Relaxed structures: amorphous Si55B45 oxynitride with 10% N

A learned potential made each cell by melting and quenching, and DFT then relaxed it at 0 K.

A cell of the glass, with its volume free (B16N6O55Si20), relaxed in r2SCAN+rVV10:
97
Lattice="11.0177 0 0 0 11.0177 0 0 0 11.0177" pbc="T T T"
O 10.843 0.037 0.043
O 1.951 6.897 0.022
O 6.839 1.084 0.172
N 3.619 5.022 0.161
O 5.858 3.547 0.341
O 8.405 3.203 0.45
B 9.76 3.441 0.463
B 2.342 5.691 0.551
N 6.086 6.305 0.687
Si 0.14 9.678 0.82
Si 5.135 4.87 0.945
O 5.943 9.759 0.877
O 10.257 4.347 1.335
O 1.179 1.857 1.369
O 1.524 5.117 1.466
O 8.363 7.816 1.634
O 1.559 9.852 1.562
O 3.9 8.785 1.658
B 5.254 8.931 1.717
B 0.461 4.44 1.953
Si 6.969 7.048 1.974
O 10.065 9.432 1.968
B 8.966 8.777 2.414
O 4.979 4.652 2.53
Si 2.813 9.608 2.514
O 5.951 8.158 2.607
Si 1.341 2.301 2.91
O 3.572 10.984 2.873
O 7.277 5.874 3.041
O 0.621 3.734 3.118
O 2.917 2.455 3.237
O 5.444 1.699 3.501
Si 6.153 4.861 3.62
O 8.488 9.138 3.638
Si 3.918 1.288 3.729
O 0.643 1.214 3.872
O 2.348 8.825 3.85
B 6.642 2.163 3.963
O 6.907 3.498 4.019
O 7.618 1.297 4.327
O 5.432 5.549 4.865
B 8.718 9.21 4.973
B 0.239 1.018 5.17
B 2.63 8.571 5.163
O 3.631 0.997 5.288
Si 8.478 0.941 5.643
O 10.02 1.438 5.584
O 2.552 7.288 5.624
O 9.086 8.07 5.65
O 8.552 10.351 5.693
O 1.091 0.372 6.017
O 2.985 9.556 6.048
Si 2.693 0.121 6.268
Si 5.864 5.74 6.391
O 7.311 6.398 6.546
O 7.635 1.597 6.893
O 5.827 4.245 7.032
O 2.799 5.05 6.977
Si 3.164 6.637 6.975
O 4.777 6.764 7.008
Si 8.392 7.503 6.992
O 0.343 5.033 7.637
O 1.624 2.662 7.69
O 7.711 8.78 7.74
N 3.012 0.586 7.855
Si 1.728 4.265 7.902
O 9.445 6.773 7.949
B 7.892 2.122 8.128
O 2.669 7.395 8.325
B 2.11 1.594 8.413
O 9.189 1.995 8.592
Si 5.792 4.001 8.628
Si 10.267 5.618 8.68
N 6.924 2.777 9.035
B 7.205 8.957 8.986
O 9.388 4.306 9.053
O 4.285 3.658 9.154
O 6.104 5.497 9.218
B 9.772 2.991 9.311
B 3.373 8.131 9.262
O 6.762 10.184 9.393
O 2.103 4.46 9.474
Si 3.126 10.973 9.45
O 2.871 9.379 9.577
N 1.903 1.183 9.802
O 4.561 7.689 9.783
O 7.136 7.866 9.815
B 3.388 4.347 9.937
O 10.946 6.238 9.997
Si 5.925 6.848 10.099
O 4.511 0.282 10.228
N 10.59 2.737 10.475
B 0.664 7.201 10.612
Si 5.99 10.82 10.68
Si 7.054 2.633 10.774
O 0.148 8.441 10.797
Si 0.626 1.458 10.91

A cell of the glass, with its volume free (B17N7O57Si21), relaxed in r2SCAN+rVV10:
102
Lattice="10.9806 0 0 0 10.9806 0 0 0 10.9806" pbc="T T T"
Si 6.484 10.56 0.167
O 6.78 7.4 0.279
O 1.173 0.461 0.768
B 3.503 5.868 0.843
Si 10.561 0.271 0.996
O 3.695 1.275 1.105
Si 6.931 3.88 1.08
O 3.028 9.485 1.124
O 10.151 9.712 1.207
O 9.062 7.551 1.281
Si 2.598 0.092 1.425
O 5.406 3.409 1.439
O 7.968 2.744 1.573
Si 7.596 6.896 1.582
O 7.388 5.284 1.733
N 3.055 6.546 1.83
O 6.311 10.583 1.764
B 9.726 8.602 1.864
Si 4.426 2.322 2.147
O 10.09 1.268 2.201
B 1.909 6.65 2.67
Si 2.879 9.038 2.726
Si 8.808 2.059 2.789
O 3.226 3.072 2.937
O 1.15 5.537 3
O 7.113 7.4 3.05
N 2.493 10.701 3.096
Si 6.412 0.303 3.224
O 5.296 1.482 3.218
N 1.614 7.969 3.202
O 9.902 8.553 3.216
O 7.862 0.939 3.505
O 4.249 8.77 3.608
O 9.203 3.25 3.813
B 2.283 2.636 3.854
O 1.132 3.351 3.974
B 7.092 6.455 4.044
B 1.251 4.708 4.068
Si 0.224 8.411 4.125
B 2.884 0.308 4.327
O 8.211 5.721 4.353
B 4.682 9.801 4.427
O 5.994 10.21 4.365
O 2.498 1.565 4.663
O 5.912 6.206 4.665
Si 8.519 4.23 4.91
O 3.6 6.111 4.921
O 0.508 9.778 4.974
O 3.773 10.58 5.145
B 4.786 6.734 5.168
O 10.8 7.293 5.238
O 7.086 3.57 5.307
O 1.525 5.185 5.335
B 2.424 6.174 5.612
O 9.532 4.347 6.17
O 4.844 7.705 6.163
O 5.381 1.808 6.313
O 9.548 10.881 6.334
O 2.08 7.137 6.53
Si 0.016 10.169 6.477
Si 6.713 2.654 6.586
O 7.949 1.615 6.741
Si 0.446 7.34 6.734
O 1.05 0.209 7.145
B 4.61 1.021 7.118
B 8.656 0.524 7.166
O 3.348 1.455 7.381
O 0.1 8.79 7.36
Si 10.112 4.737 7.624
O 10.843 6.169 7.649
Si 5.04 7.204 7.687
N 6.569 6.35 7.784
O 5.137 10.898 7.778
N 6.481 3.763 7.924
B 5.83 5.075 7.918
O 0.137 3.585 8.142
N 4.423 5.583 8.053
Si 2.154 0.713 8.185
O 8.532 0.057 8.445
B 7.605 6.91 8.491
B 1.285 3.177 8.742
O 8.86 4.918 8.653
O 4.653 8.419 8.656
O 2.298 4.061 9.021
Si 4.422 10.011 8.953
O 2.847 10.454 9.007
O 1.469 1.866 9.087
Si 7.747 3.814 9.101
O 8.629 2.501 9.227
Si 3.219 5.335 9.212
O 2.29 6.699 9.31
N 8.246 7.706 9.263
Si 8.515 0.991 9.766
B 1.412 7.177 10.161
B 7.6 8.194 10.399
O 5.095 10.283 10.384
O 7.011 4.167 10.477
O 9.828 0.739 10.631
O 7.108 0.971 10.588
O 3.893 5.259 10.733
O 7.635 9.529 10.722
O 0.604 7.582 10.972

A cell of the glass, with its volume free (B16N6O55Si20), relaxed in r2SCAN+rVV10:
97
Lattice="11.2008 0 0 0 11.2008 0 0 0 11.2008" pbc="T T T"
O 2.222 0.038 0.268
Si 3.402 1.217 0.276
O 1.232 6.024 0.607
Si 7.796 10.234 0.566
O 2.624 2.604 0.719
O 3.944 5.629 0.68
O 6.627 2.374 0.753
B 6.509 3.726 0.798
O 10.031 4.979 0.929
Si 10.882 6.37 0.87
B 9.827 3.776 1.369
O 8.789 11.194 1.406
Si 2.551 5.751 1.48
O 7.192 9.055 1.49
O 0.625 9.298 1.488
Si 1.252 10.772 1.476
O 4.264 0.735 1.585
O 0.13 0.62 1.817
N 9.602 2.603 1.785
O 7.156 4.41 1.767
B 2.453 3.054 2.011
O 7.401 6.753 2.024
B 6.668 7.913 2.012
Si 9.767 1.021 2.215
O 2.288 4.365 2.309
O 10.684 7.106 2.299
O 2.82 7.035 2.419
B 7.072 5.523 2.546
O 5.386 7.898 2.519
Si 11.097 8.574 2.789
O 2.355 10.695 2.923
Si 3.476 0.814 2.981
O 2.533 2.126 3.03
Si 4.106 7.388 3.354
O 9.854 9.381 3.405
N 9.581 0.806 3.905
O 6.727 5.357 3.855
O 1.034 8.582 3.933
O 4.472 0.73 4.195
O 4.323 6.063 4.243
O 3.643 8.691 4.22
Si 2.28 9.527 4.259
O 4.925 3.404 4.463
Si 9.379 10.452 4.546
Si 5.407 4.949 4.715
B 8.957 1.861 4.766
O 7.621 1.732 4.898
O 7.819 9.977 4.864
Si 4.632 1.984 5.252
O 9.696 2.775 5.482
O 2.049 10.394 5.552
B 6.879 9.871 5.745
O 3.188 2.014 5.972
O 10.153 10.321 5.955
O 5.727 1.566 6.309
B 7.133 1.839 6.256
O 5.671 5.159 6.283
O 0.851 5.8 6.392
O 10.402 7.819 6.486
N 5.922 9.584 6.55
O 7.407 3.216 6.743
O 2.531 4.155 6.659
B 1.223 4.51 6.678
Si 9.854 3.535 6.933
B 2.19 9.916 6.903
B 2.807 2.841 6.971
O 0.306 3.562 7.007
B 4.668 9.696 7.003
O 7.87 0.883 7.107
Si 10.656 9.307 7.113
N 9.459 5.229 7.224
Si 10.755 6.386 7.159
Si 6.372 4.234 7.415
N 3.451 9.749 7.445
O 0.99 9.604 7.515
O 5.237 3.445 8.223
B 8.488 5.651 8.244
O 2.838 2.409 8.278
O 9.463 2.669 8.262
O 7.219 5.194 8.388
Si 8.435 1.438 8.506
O 9.773 9.336 8.479
O 11.156 6.731 8.722
Si 4.076 2.919 9.18
O 8.832 6.584 9.2
O 9.257 0.293 9.3
B 9.207 10.137 9.43
O 7.188 1.875 9.468
B 10.106 6.9 9.579
O 3.604 4.255 10.003
N 4.534 1.62 10.265
O 8.618 9.566 10.525
Si 6.241 1.411 10.686
O 10.318 7.261 10.884
O 5.723 4.341 11.049
B 4.427 4.755 10.957
O 6.556 11.095 11.148
